Relaxed structures from a DFT study of the Σ7 (321)[-111] symmetric tilt grain boundary in fcc Al

They can include metastable forms and reference structures, such as a clean host or a free molecule. Learned potentials proposed many of the starting structures, and made any amorphous part.

The boundary's supercell (Al210), relaxed in r2SCAN:
210
Lattice="9.2253 -4.3147 0 9.2253 8.6294 0 0 0 28.6391" pbc="T T T"
Al 5.673 -1.571 0.263
Al 3.362 2.742 0.251
Al 10.284 2.751 0.254
Al 7.982 7.072 0.264
Al 3.352 -0.041 0.786
Al 10.274 -0.027 0.784
Al 7.98 4.29 0.803
Al 14.903 4.31 0.791
Al 10.27 -2.804 1.312
Al 7.97 1.508 1.331
Al 14.889 1.524 1.325
Al 12.58 5.838 1.313
Al 12.591 3.094 1.793
Al 7.976 -1.257 1.861
Al 5.679 3.059 1.883
Al 10.287 7.378 1.872
Al 5.667 0.279 2.427
Al 12.578 0.292 2.352
Al 10.279 4.607 2.409
Al 17.203 4.613 2.398
Al 5.666 -2.445 2.916
Al 3.357 1.819 2.856
Al 10.265 1.857 2.885
Al 7.975 6.18 2.898
Al 10.272 -0.946 3.444
Al 14.915 3.404 3.436
Al 3.371 -0.941 3.474
Al 7.986 3.373 3.477
Al 1.042 0.607 3.981
Al 7.95 0.595 3.985
Al 5.657 4.928 3.961
Al 12.572 4.943 3.973
Al 12.575 2.227 4.338
Al 7.979 -2.162 4.533
Al 5.689 2.133 4.538
Al 10.285 6.465 4.536
Al 12.581 -0.706 4.96
Al 5.643 -0.562 5.215
Al 10.254 3.74 5.191
Al 17.21 3.764 5.168
Al 3.353 0.976 5.488
Al 10.268 0.972 5.463
Al 7.985 5.319 5.486
Al 14.9 5.334 5.5
Al 14.964 2.441 6.067
Al 10.275 -1.947 6.169
Al 7.975 2.335 6.184
Al 12.561 6.696 6.182
Al 1.103 -0.365 6.642
Al 8.026 -0.393 6.641
Al 5.745 3.947 6.603
Al 12.649 4.001 6.611
Al 12.665 1.216 6.703
Al 3.684 0.102 7.907
Al 10.468 0.085 7.945
Al 8.271 4.38 7.899
Al 15.177 4.368 7.908
Al 5.869 -1.534 7.968
Al 10.521 2.815 7.985
Al 3.537 2.853 7.958
Al 8.172 7.111 7.963
Al 6.123 1.366 8.206
Al 10.721 5.676 8.225
Al 8.418 -2.97 8.256
Al 12.819 1.262 9.159
Al 1.268 -0.291 9.302
Al 8.143 -0.308 9.321
Al 5.865 4.016 9.311
Al 12.801 4.039 9.325
Al 10.496 -1.854 9.8
Al 8.188 2.449 9.769
Al 15.131 2.489 9.83
Al 12.795 6.774 9.757
Al 3.574 1.024 10.365
Al 10.449 1.013 10.438
Al 8.187 5.349 10.355
Al 15.117 5.357 10.355
Al 5.836 -0.532 10.752
Al 10.459 3.782 10.766
Al 17.398 3.791 10.759
Al 12.778 -0.64 10.951
Al 5.883 2.182 11.348
Al 10.479 6.504 11.341
Al 8.173 -2.126 11.358
Al 12.77 2.261 11.551
Al 1.252 0.647 11.925
Al 8.151 0.647 11.936
Al 5.864 4.974 11.935
Al 12.785 4.989 11.931
Al 3.559 -0.888 12.424
Al 8.176 3.432 12.43
Al 10.465 -0.896 12.466
Al 15.11 3.448 12.455
Al 5.866 -2.408 12.971
Al 3.558 1.863 13.029
Al 10.461 1.902 13.02
Al 8.173 6.218 12.98
Al 5.861 0.329 13.476
Al 10.473 4.66 13.494
Al 17.397 4.656 13.497
Al 12.775 0.34 13.552
Al 8.171 -1.212 14.046
Al 5.874 3.106 14.021
Al 10.482 7.418 14.027
Al 12.789 3.137 14.107
Al 10.468 -2.758 14.583
Al 8.167 1.563 14.574
Al 15.089 1.572 14.571
Al 12.777 5.885 14.583
Al 3.548 0.005 15.111
Al 10.47 0.025 15.122
Al 8.176 4.342 15.104
Al 15.098 4.355 15.105
Al 5.87 -1.523 15.632
Al 3.561 2.79 15.644
Al 8.181 7.118 15.632
Al 10.481 2.806 15.651
Al 5.859 1.221 16.112
Al 8.163 -3.063 16.191
Al 12.771 1.256 16.202
Al 10.474 5.572 16.18
Al 1.248 -0.298 16.717
Al 8.172 -0.293 16.728
Al 5.873 4.023 16.671
Al 12.783 4.036 16.746
Al 10.475 -1.865 17.217
Al 8.186 2.458 17.204
Al 15.093 2.496 17.176
Al 12.785 6.76 17.235
Al 3.535 0.911 17.755
Al 10.464 0.942 17.797
Al 8.179 5.261 17.764
Al 15.08 5.256 17.793
Al 5.878 -0.628 18.293
Al 12.793 -0.614 18.281
Al 10.5 3.719 18.304
Al 17.408 3.708 18.301
Al 5.876 2.088 18.657
Al 8.165 -2.15 18.855
Al 12.761 2.181 18.858
Al 10.471 6.477 18.853
Al 5.87 5.021 19.28
Al 1.24 0.551 19.488
Al 8.197 0.575 19.511
Al 12.807 4.877 19.535
Al 3.551 -1.02 19.82
Al 10.466 -1.004 19.806
Al 8.182 3.343 19.783
Al 15.098 3.339 19.807
Al 3.487 1.874 20.387
Al 5.889 -2.381 20.501
Al 10.476 1.98 20.503
Al 8.175 6.261 20.488
Al 5.801 0.313 20.93
Al 12.706 0.368 20.923
Al 5.785 3.099 21.023
Al 10.424 4.708 20.96
Al 17.347 4.68 20.961
Al 3.273 -0.054 22.227
Al 10.179 -0.066 22.219
Al 14.767 4.213 22.227
Al 10.279 -2.796 22.282
Al 7.929 1.5 22.305
Al 14.913 1.462 22.278
Al 7.982 4.23 22.264
Al 12.581 5.848 22.288
Al 7.729 -1.361 22.545
Al 12.327 2.948 22.526
Al 10.032 7.285 22.575
Al 5.631 3.053 23.479
Al 5.649 0.276 23.645
Al 12.585 0.299 23.63
Al 10.307 4.622 23.641
Al 17.182 4.606 23.622
Al 5.656 -2.46 24.077
Al 3.319 1.826 24.149
Al 10.262 1.866 24.088
Al 7.955 6.169 24.12
Al 3.333 -1.043 24.675
Al 10.264 -1.035 24.675
Al 14.876 3.291 24.685
Al 8.002 3.302 24.757
Al 1.053 0.524 25.078
Al 7.992 0.532 25.085
Al 12.615 4.847 25.071
Al 5.673 4.955 25.271
Al 7.972 -2.189 25.661
Al 12.568 2.133 25.668
Al 10.277 6.441 25.678
Al 5.681 2.053 25.871
Al 17.199 3.668 26.244
Al 5.666 -0.674 26.251
Al 12.586 -0.659 26.255
Al 10.3 3.668 26.255
Al 10.274 0.883 26.75
Al 14.892 5.203 26.743
Al 3.34 0.866 26.774
Al 7.985 5.211 26.786
Al 10.277 -1.904 27.299
Al 7.99 2.413 27.34
Al 14.893 2.452 27.349
Al 12.584 6.723 27.29
Al 1.054 -0.342 27.816
Al 7.977 -0.345 27.814
Al 12.589 3.985 27.795
Al 5.675 3.975 27.872
Al 7.969 -3.103 28.346
Al 12.576 1.209 28.34
Al 5.661 1.178 28.426
Al 10.28 5.526 28.366

The cleaved cell (Al52), relaxed in r2SCAN with forces of up to 0.11 eV/Å left:
52
Lattice="4.6126 4.3147 0 -2.3063 4.3147 0 0 0 41.6391" pbc="T T F"
Al 1.445 4.387 7.112
Al 1.348 7.103 7.563
Al 3.696 5.571 8.121
Al -0.933 4.01 8.49
Al 1.373 2.44 9.112
Al 1.382 5.228 9.716
Al 3.708 3.675 10.232
Al -0.911 2.151 10.748
Al -0.915 4.896 11.246
Al 1.409 3.359 11.784
Al 1.408 6.144 12.344
Al 3.714 4.611 12.89
Al -0.904 3.064 13.427
Al 1.402 1.521 13.941
Al 1.405 4.294 14.488
Al 1.402 7.079 15.021
Al 3.693 5.543 15.557
Al -0.905 4.003 16.101
Al 1.396 2.424 16.608
Al 1.377 5.238 17.18
Al 3.719 3.717 17.667
Al -0.914 2.151 18.213
Al -0.901 4.861 18.951
Al 1.392 3.287 19.188
Al 1.428 6.322 19.843
Al 3.559 4.68 20.318
Al 0.854 4.321 21.51
Al 0.968 1.616 21.659
Al -1.56 3.065 22.039
Al 3.223 4.676 22.965
Al 0.903 6.23 23.422
Al 0.89 3.359 23.99
Al -1.382 4.917 24.412
Al 3.219 6.497 24.995
Al 3.218 3.722 25.575
Al 0.913 5.256 26.078
Al 0.917 2.462 26.621
Al -1.381 4.016 27.147
Al 3.225 5.556 27.682
Al 0.929 7.093 28.224
Al 0.94 4.318 28.748
Al 0.933 1.536 29.291
Al -1.365 3.067 29.856
Al 3.231 4.606 30.387
Al 0.938 6.17 30.892
Al 0.939 3.383 31.407
Al -1.379 4.928 31.924
Al 3.224 6.454 32.528
Al 3.235 3.707 33.143
Al 0.945 5.265 33.522
Al 0.906 2.484 34.078
Al -1.303 4.079 34.527
